Relaxed surfaces of ThCu2In (Fm-3m)

Miller indices refer to the conventional cell with roughly a = 6.8 Å. A slab's termination, or an adsorbate's site, needn't be the most stable one. Unless it was free, the lattice is the bulk crystal's, which may come from another functional.

A (100) slab (10 Cu, 5 In and 5 Th atoms), relaxed in r2SCAN with the first 8 atoms held:
20
Lattice="4.8064 0 0 0 4.8064 0 0 0 30.914" pbc="T T F"
In 0 0 12.908
Th 2.403 2.403 12.908
Cu 2.403 0 14.607
Cu 0 2.403 14.607
Th 0 0 16.307
In 2.403 2.403 16.307
Cu 2.403 0 18.006
Cu 0 2.403 18.006
Cu 2.403 0 8.048
Cu 0 2.403 8.048
In 2.403 2.403 9.278
Th 0 0 9.637
Cu 2.403 0 11.241
Cu 0 2.403 11.241
In 0 0 19.729
Th 2.403 2.403 19.678
Cu 2.403 0 21.476
Cu 0 2.403 21.476
Th 0 0 23.047
In 2.403 2.403 23.076

A (110) slab (12 Cu, 6 In and 6 Th atoms), relaxed in r2SCAN:
24
Lattice="4.8064 0 0 0 6.7973 0 0 0 27.6361" pbc="T T F"
Cu 2.403 2.051 7.601
Cu 2.403 4.746 7.601
In 0 3.399 7.775
Th 0 0 7.939
In 2.403 0 10.227
Cu 0 1.729 10.226
Th 2.403 3.399 10.179
Cu 0 5.069 10.226
Th 0 0 12.598
Cu 2.403 1.706 12.618
In 0 3.399 12.61
Cu 2.403 5.091 12.618
In 2.403 0 15.026
Cu 0 1.693 15.018
Th 2.403 3.399 15.038
Cu 0 5.105 15.018
Cu 2.403 1.67 17.41
In 0 3.399 17.409
Cu 2.403 5.127 17.41
Th 0 0 17.457
Th 2.403 3.399 19.697
In 2.403 0 19.862
Cu 0 1.347 20.035
Cu 0 5.45 20.035

A (211) slab (16 Cu, 8 In and 8 Th atoms), relaxed in r2SCAN:
32
Lattice="4.8064 0 0 0 11.7733 0 0 0 25.3325" pbc="T T F"
In 0 5.889 7.814
Cu 0 3.104 7.956
Th 0 11.697 8.068
Cu 0 8.757 8.197
Cu 2.403 4.585 8.274
Cu 2.403 10.358 8.944
In 2.403 2.014 9.013
Th 2.403 7.523 9.237
Cu 0 1.171 10.584
Th 0 4.042 10.551
In 0 9.679 10.721
Cu 0 6.918 10.817
Th 2.403 11.748 11.719
Cu 2.403 2.945 11.858
Cu 2.403 8.714 11.976
In 2.403 5.866 12.129
In 0 1.983 13.203
Cu 0 10.908 13.357
Cu 0 4.904 13.475
Th 0 7.875 13.614
Cu 2.403 0.931 14.516
In 2.403 9.943 14.612
Cu 2.403 6.678 14.749
Th 2.403 3.807 14.781
Th 0 0.326 16.096
In 0 5.835 16.32
Cu 0 9.264 16.389
Cu 0 3.264 17.059
Cu 2.403 10.865 17.136
Th 2.403 7.925 17.265
Cu 2.403 4.745 17.376
In 2.403 1.96 17.519

A (310) slab (20 Cu, 10 In and 10 Th atoms), relaxed in r2SCAN with the first 12 atoms held:
40
Lattice="6.7973 0 0 0 10.7475 0 0 0 26.3675" pbc="T T F"
Cu 1.699 4.299 12.109
Cu 5.098 4.299 12.109
In 0 9.673 12.109
Th 3.399 9.673 12.109
Th 0 2.15 13.184
In 3.399 2.15 13.184
Cu 1.699 7.523 13.184
Cu 5.098 7.523 13.184
Cu 1.699 0 14.259
Cu 5.098 0 14.259
In 0 5.374 14.259
Th 3.399 5.374 14.259
Cu 1.253 1.591 8.508
Cu 5.544 1.591 8.508
In 3.399 10.631 8.802
Th 0 9.871 8.947
Cu 2.047 5.577 9.104
Cu 4.75 5.577 9.104
Cu 2.199 8.098 9.445
Cu 4.598 8.098 9.445
In 0 3.618 9.69
Th 3.399 3.081 10.005
Cu 1.48 0.934 10.888
Cu 5.317 0.934 10.888
Th 0 6.62 10.978
In 3.399 6.395 11.25
Th 0 8.644 15.26
In 3.399 8.586 15.26
Cu 1.603 3.25 15.426
Cu 5.195 3.25 15.426
Th 3.399 1.158 16.385
Cu 1.662 6.477 16.392
Cu 5.136 6.477 16.392
In 0 1.043 16.511
In 3.399 4.331 17.411
Cu 1.83 9.594 17.362
Cu 4.967 9.594 17.362
Th 0 4.399 17.486
Th 3.399 7.432 18.415
In 0 7.692 18.448

A (531) slab (36 Cu, 18 In and 18 Th atoms), relaxed in r2SCAN:
72
Lattice="8.325 0 0 2.775 16.4171 0 0 0 25.9606" pbc="T T F"
Th 8.369 0.276 8.113
In 5.438 1.73 8.449
Cu 6.505 4.206 8.522
In 6.838 9.914 8.456
Cu 4.199 9.137 8.582
Cu 2.736 1.447 8.719
Cu 7.631 12.488 8.759
Cu 9.754 10.95 8.919
Cu 0.683 2.978 8.967
Th 3.332 4.225 9.02
Th 4.426 12.046 9.197
In 8.612 5.655 9.281
Cu 2.686 7.134 9.322
In 9.852 13.847 9.415
Cu 8.78 8.42 9.558
Cu 4.171 14.889 9.795
Th 5.702 7.178 10.018
Th 6.961 15.55 9.998
Cu 6.874 0.21 10.477
In 2.735 9.439 10.762
In 1.348 1.142 10.985
Cu 4.024 2.101 11.018
Cu 5.453 9.889 10.993
Th 6.933 3.194 11.058
Th 8.123 11.136 11.23
Cu 1.598 3.876 11.402
Cu 2.557 12.155 11.436
In 5.609 13.235 11.974
Cu 8.38 13.988 11.98
In 4.139 4.934 12.074
Th 1.371 6.791 12.155
Cu 6.895 5.903 12.305
Th 2.786 14.915 12.464
Cu 4.305 7.736 12.61
Cu 5.669 16.032 12.666
In 5.565 0.534 12.879
In 6.922 8.613 13.081
Cu 9.594 9.532 13.295
Cu 8.183 1.41 13.351
Th 4.152 10.648 13.496
Cu 5.593 3.244 13.656
Th 2.791 2.355 13.805
In 8.348 4.213 13.886
Cu 6.883 11.575 13.981
In 9.653 12.329 13.986
Cu 4.381 13.409 14.525
Cu 2.564 5.271 14.559
Th 7.14 14.428 14.731
Th 5.555 5.953 14.902
Cu 8.464 7.046 14.942
In 2.815 8.005 14.976
Cu 9.81 15.675 14.967
In 4.202 16.125 15.198
Cu 5.614 8.936 15.484
Th 6.785 1.969 15.943
Th 8.302 10.014 15.963
Cu 2.766 10.675 16.165
Cu 3.708 0.726 16.403
In 5.411 11.717 16.546
Cu 1.476 2.012 16.638
In 3.876 3.492 16.679
Th 2.512 13.518 16.763
Th 9.155 4.921 16.941
Cu 3.479 6.168 16.993
Cu 5.509 14.614 17.041
Cu 1.426 7.7 17.242
Cu 7.632 13.076 17.202
Cu 8.289 0.009 17.379
Cu 5.983 4.94 17.439
In 7.05 7.417 17.512
In 8.424 15.65 17.504
Th 4.118 8.871 17.848

A (331) slab (28 Cu, 14 In and 14 Th atoms), relaxed in r2SCAN:
56
Lattice="9.6129 0 0 2.4032 10.4754 0 0 0 26.5359" pbc="T T F"
In 4.884 3.08 7.974
Cu 2.756 1.286 8.571
Cu 7.34 1.766 8.593
Th 7.598 10.338 8.556
Cu 9.66 7.907 8.684
Th 11.958 10.413 8.725
Cu 4.805 5.726 9.051
Cu 4.977 9.078 9.063
In 2.521 7.158 9.343
In 7.158 7.181 9.315
Cu 9.639 5.523 9.775
Th 2.521 3.904 10.079
Cu 9.515 2.501 10.152
Th 7.039 4.045 10.229
Cu 4.756 1.95 10.566
In 7.202 0.632 11.049
In 2.403 0.556 11.064
Cu 7.134 9.492 11.243
Cu 2.556 9.321 11.31
Th 4.872 7.569 11.624
Th 9.633 7.827 11.572
Cu 2.354 6.01 12.091
Cu 7.349 6.089 12.309
In 9.626 4.401 12.468
In 4.761 4.365 12.62
Cu 7.179 2.781 12.85
Cu 2.415 2.867 12.883
Th 9.602 1.136 13.155
Th 4.818 1.07 13.381
Cu 4.794 9.814 13.653
Cu 9.644 9.9 13.686
In 2.449 8.315 13.916
In 7.196 8.279 14.068
Cu 9.474 6.592 14.227
Cu 4.855 6.67 14.445
Th 2.338 5.112 14.912
Th 7.19 4.853 14.963
Cu 4.654 3.36 15.225
Cu 9.689 3.188 15.293
In 2.404 1.649 15.472
In 7.217 1.573 15.487
Cu 9.663 0.255 15.97
Th 9.784 8.635 16.307
Cu 7.307 10.18 16.384
Th 4.689 8.777 16.457
Cu 7.184 7.158 16.761
In 4.689 5.522 17.193
In 9.665 5.5 17.22
Cu 2.233 3.603 17.473
Cu 2.405 6.955 17.485
Th 4.865 2.268 17.811
Cu 7.079 0.439 17.943
Cu 7.162 4.774 17.852
Cu 2.051 0.92 17.965
Th 9.224 2.343 17.98
In 2.326 9.601 18.562

A (531) slab (36 Cu, 18 In and 18 Th atoms), relaxed in r2SCAN:
72
Lattice="8.325 0 0 2.775 16.4171 0 0 0 25.9606" pbc="T T F"
In 2.889 11.589 7.777
Cu 4.709 3.84 8.447
Cu 5.559 11.509 8.434
Th 8.297 12.981 8.448
Th 7.281 4.766 8.55
In 4.142 6.402 8.832
In 5.29 14.197 8.913
Cu 3.775 0.17 8.971
Cu 4.816 9.185 9.04
Cu 2.604 13.915 9.245
Cu 1.444 6.03 9.254
Th 0.465 0.306 9.467
Th 1.938 8.788 9.531
Cu 8.92 15.612 9.522
Cu 7.646 7.499 9.552
In 5.692 1.859 9.939
In 7.205 10.131 10.041
Cu 9.642 11.477 10.31
Cu 8.324 2.936 10.417
Th 2.776 3.65 10.535
Cu 5.558 4.766 10.819
Th 4.186 11.748 10.89
Cu 6.975 12.857 10.965
In 8.247 5.671 11.485
Cu 2.598 6.639 11.5
Cu 3.927 14.794 11.47
Th 5.487 7.652 11.619
In 9.64 13.89 11.577
Th 6.787 15.733 11.638
Cu 7.061 0.161 11.918
Cu 8.51 8.33 12.006
In 1.326 1.172 12.484
Cu 4.16 2.053 12.53
In 2.787 9.3 12.698
Cu 5.622 10.277 12.906
Th 6.848 3.072 12.952
Th 8.415 11.234 13.008
Cu 1.315 4.03 13.055
In 4.151 5.006 13.263
Cu 2.778 12.253 13.431
In 5.612 13.135 13.476
Cu 6.753 5.976 13.954
Cu 8.201 14.145 14.042
Th 1.45 6.655 14.341
Th 2.925 14.991 14.323
In 5.622 0.416 14.383
Cu 4.339 7.667 14.461
In 7.015 8.636 14.476
Cu 5.785 15.929 14.491
Cu 8.288 1.449 14.995
Th 2.752 2.559 15.071
Cu 9.704 9.54 15.142
Th 4.161 10.656 15.425
Cu 6.938 11.371 15.543
Cu 5.621 2.829 15.651
In 8.057 4.175 15.92
In 9.57 12.448 16.021
Th 5 5.518 16.43
Cu 7.616 6.807 16.408
Cu 9.117 15.112 16.439
Th 6.473 14 16.493
Cu 4.334 0.391 16.716
Cu 5.494 8.276 16.706
Cu 2.122 5.121 16.921
In 1.647 0.11 17.047
Cu 3.163 14.137 16.989
In 2.796 7.905 17.129
Th 7.982 9.54 17.411
Th 6.965 1.325 17.512
Cu 1.378 2.797 17.527
Cu 2.228 10.466 17.514
In 4.049 2.717 18.184

A (531) slab (18 Cu, 9 In and 9 Th atoms), relaxed in r2SCAN with the first 14 atoms held:
36
Lattice="8.325 0 0 -1.3875 8.2086 0 0 0 25.6734" pbc="T T F"
Th 0 4.222 10.97
Cu 6.937 6.801 11.257
In 6.937 1.173 11.544
Cu 5.55 3.752 11.831
Th 4.162 6.332 12.119
Cu 4.162 0.704 12.406
In 2.775 3.283 12.693
Cu 1.387 5.863 12.98
Th 1.387 0.235 13.268
Cu 0 2.814 13.555
In 6.937 5.394 13.842
Cu 5.55 7.974 14.129
Th 5.55 2.345 14.417
Cu 4.162 4.925 14.704
In 1.498 3.027 8.219
Cu 2.572 0.483 8.303
Cu 7.205 3.412 8.435
Cu 0.047 5.806 8.609
Th 8.076 0.256 8.782
In 5.532 5.333 9.202
Cu 3.826 7.525 9.331
Cu 2.724 5.136 9.388
Th 4.325 2.243 9.775
In 1.362 7.28 10.479
Cu 1.544 1.638 10.698
In 2.785 7.495 14.841
Cu 2.738 1.93 15.248
Th 1.257 4.376 15.659
Cu 0.164 7.017 15.903
In 0.039 1.25 16.195
Th 5.817 6.303 16.663
Cu 5.688 0.613 16.813
Cu 6.671 3.143 16.982
Cu 3.052 6.219 17.145
In 4.054 3.542 17.251
Th 2.935 0.495 17.648

A (210) slab (28 Cu, 14 In and 14 Th atoms), relaxed in r2SCAN:
56
Lattice="6.7973 0 0 0 15.1993 0 0 0 26.2595" pbc="T T F"
Cu 1.286 1.862 8.307
Cu 5.511 1.862 8.307
In 3.399 0.15 8.471
In 0 7.723 8.605
Th 0 14.659 8.806
Th 3.399 7.359 8.883
Cu 2.197 12.708 8.865
Cu 4.6 12.708 8.865
Cu 1.256 5.237 8.982
Cu 5.542 5.237 8.982
Th 3.399 3.301 9.949
Th 0 10.878 9.886
In 3.399 10.49 10.066
In 0 3.075 10.247
Cu 1.841 0.907 10.809
Cu 4.956 0.907 10.809
Cu 1.514 8.562 10.841
Cu 5.284 8.562 10.841
Th 3.399 13.606 11.422
Th 0 6.068 11.538
In 3.399 6.113 11.838
In 0 13.688 11.83
Cu 1.603 11.316 12.317
Cu 5.195 11.316 12.317
Cu 1.863 3.764 12.408
Cu 4.935 3.764 12.408
Th 0 1.52 13.13
In 3.399 1.52 13.13
In 0 9.12 13.13
Th 3.399 9.12 13.13
Cu 1.603 6.923 13.942
Cu 5.195 6.923 13.942
Cu 1.863 14.475 13.852
Cu 4.935 14.475 13.852
In 0 4.551 14.43
In 3.399 12.126 14.422
Th 0 12.171 14.721
Th 3.399 4.633 14.838
Cu 1.514 9.677 15.418
Cu 5.284 9.677 15.418
Cu 1.841 2.133 15.45
Cu 4.956 2.133 15.45
In 0 15.164 16.012
In 3.399 7.749 16.193
Th 3.399 14.938 16.311
Th 0 7.361 16.373
Cu 1.256 13.002 17.277
Cu 5.542 13.002 17.277
Cu 2.197 5.531 17.395
Cu 4.6 5.531 17.395
Th 3.399 10.88 17.376
Th 0 3.58 17.454
In 0 10.516 17.654
In 3.399 2.89 17.789
Cu 1.286 1.177 17.952
Cu 5.511 1.177 17.952

A (331) slab (14 Cu, 7 In and 7 Th atoms), relaxed in r2SCAN with the first 10 atoms held:
28
Lattice="4.8064 0 0 2.4032 10.4754 0 0 0 26.146" pbc="T T F"
Cu 2.403 9.373 11.319
Th 4.806 7.719 11.709
Cu 2.403 6.065 12.098
In 4.806 4.411 12.488
Cu 2.403 2.757 12.878
Th 4.806 1.103 13.268
Cu 4.806 9.924 13.658
In 2.403 8.27 14.048
Cu 4.806 6.616 14.438
Th 2.403 4.962 14.827
In 4.807 3.257 8.016
Cu 2.403 1.76 8.424
Th 4.806 0.02 8.64
Cu 4.809 8.578 8.927
Cu 4.807 5.892 9.068
In 2.405 7.244 9.351
Th 2.403 4.04 10.124
Cu 4.807 2.217 10.605
In 2.403 0.575 10.947
Cu 4.806 3.304 15.179
In 2.402 1.661 15.471
Cu 2.404 10.399 16.093
Th 4.807 8.693 16.407
In 4.806 5.429 17.167
Cu 2.403 6.529 17.285
Cu 2.399 3.918 17.566
Th 4.801 2.191 17.846
Cu 2.396 0.696 17.897

A (210) slab (14 Cu, 7 In and 7 Th atoms), relaxed in r2SCAN with the first 12 atoms held:
28
Lattice="6.7973 0 0 -3.3987 7.5996 0 0 0 25.4995" pbc="T T F"
Cu 1.699 0.76 10.85
Cu 5.098 0.76 10.85
Th 0 6.08 11.61
In 3.399 6.08 11.61
Cu -1.699 3.8 12.37
Cu 1.699 3.8 12.37
Th 0 1.52 13.13
In 3.399 1.52 13.13
Cu -1.699 6.84 13.89
Cu 1.699 6.84 13.89
In 0 4.56 14.65
Th 3.399 4.56 14.65
Cu 1.303 1.848 8.324
Cu 5.494 1.848 8.324
In 3.399 0.067 8.554
Th 3.399 7.006 8.646
Cu -1.216 5.057 8.916
Cu 1.216 5.057 8.916
Th 3.399 3.172 10.029
In 0 3.02 10.267
Cu 1.703 2.277 15.417
Cu 5.094 2.277 15.417
Th 3.399 0.071 16.212
In 3.399 7.491 16.225
Cu -1.558 5.209 16.855
Cu 1.558 5.209 16.855
Th 0 2.895 17.582
In 3.399 3.189 17.666

A (221) slab (36 Cu, 18 In and 18 Th atoms), relaxed in r2SCAN:
72
Lattice="9.6129 0 0 0 14.4193 0 0 0 25.816" pbc="T T F"
Cu 2.286 1.126 8.249
Cu 9.605 8.71 8.245
Th 4.909 0.057 8.588
In 2.348 7.158 8.627
Cu 7.138 12.369 8.623
Th 9.364 14.391 8.564
In 7.295 7.176 8.652
Cu 2.342 12.921 8.864
Cu 4.862 5.73 9.18
Cu 0.027 5.864 9.151
Cu 2.301 9.813 9.2
Cu 7.246 9.849 9.2
In 4.671 11.253 9.245
Th 2.424 3.967 9.427
In 0.001 11.251 9.354
Th 7.285 3.993 9.541
Cu 0.08 2.416 9.991
Cu 4.844 2.561 10.026
Th 4.776 8.244 10.507
In 2.375 0.752 10.819
In 7.198 0.89 10.79
Th 0.026 8.203 10.869
Cu 7.143 6.348 11.335
Cu 9.595 13.529 11.322
Cu 4.677 13.605 11.29
Cu 2.438 6.304 11.396
Th 7.075 12.013 11.481
Th 2.387 11.849 11.589
In 0.035 4.819 11.781
In 4.809 4.852 11.795
Cu 2.407 3.368 12.299
Cu 9.446 10.702 12.301
Cu 7.203 3.422 12.382
Cu 4.794 10.417 12.516
In 7.097 8.878 12.843
Th 0 1.602 12.908
Th 4.806 1.602 12.908
In 2.515 8.745 12.973
Cu 4.818 7.207 13.3
Cu 2.41 14.202 13.434
Cu 0.167 6.922 13.515
Cu 7.206 14.255 13.517
In 4.804 12.772 14.021
In 9.578 12.805 14.035
Th 7.226 5.774 14.227
Th 2.538 5.611 14.335
Cu 7.175 11.32 14.42
Cu 4.936 4.019 14.526
Cu 0.018 4.095 14.494
Cu 2.47 11.276 14.481
Th 9.587 9.421 14.947
In 2.415 2.314 15.026
In 7.238 2.452 14.997
Th 4.837 9.38 15.309
Cu 4.768 0.643 15.79
Cu 9.533 0.788 15.825
Th 2.328 13.631 16.275
Th 7.189 13.657 16.389
In 9.612 6.373 16.462
In 4.942 6.371 16.571
Cu 2.367 7.775 16.616
Cu 7.312 7.81 16.616
Cu 4.75 11.893 16.636
Cu 9.586 11.76 16.665
Cu 7.271 4.703 16.952
Th 4.704 3.147 17.228
Cu 2.475 5.255 17.193
In 2.318 10.447 17.164
In 7.265 10.466 17.189
Th 0.249 3.233 17.252
Cu 7.327 2.078 17.567
Cu 0.008 8.914 17.571
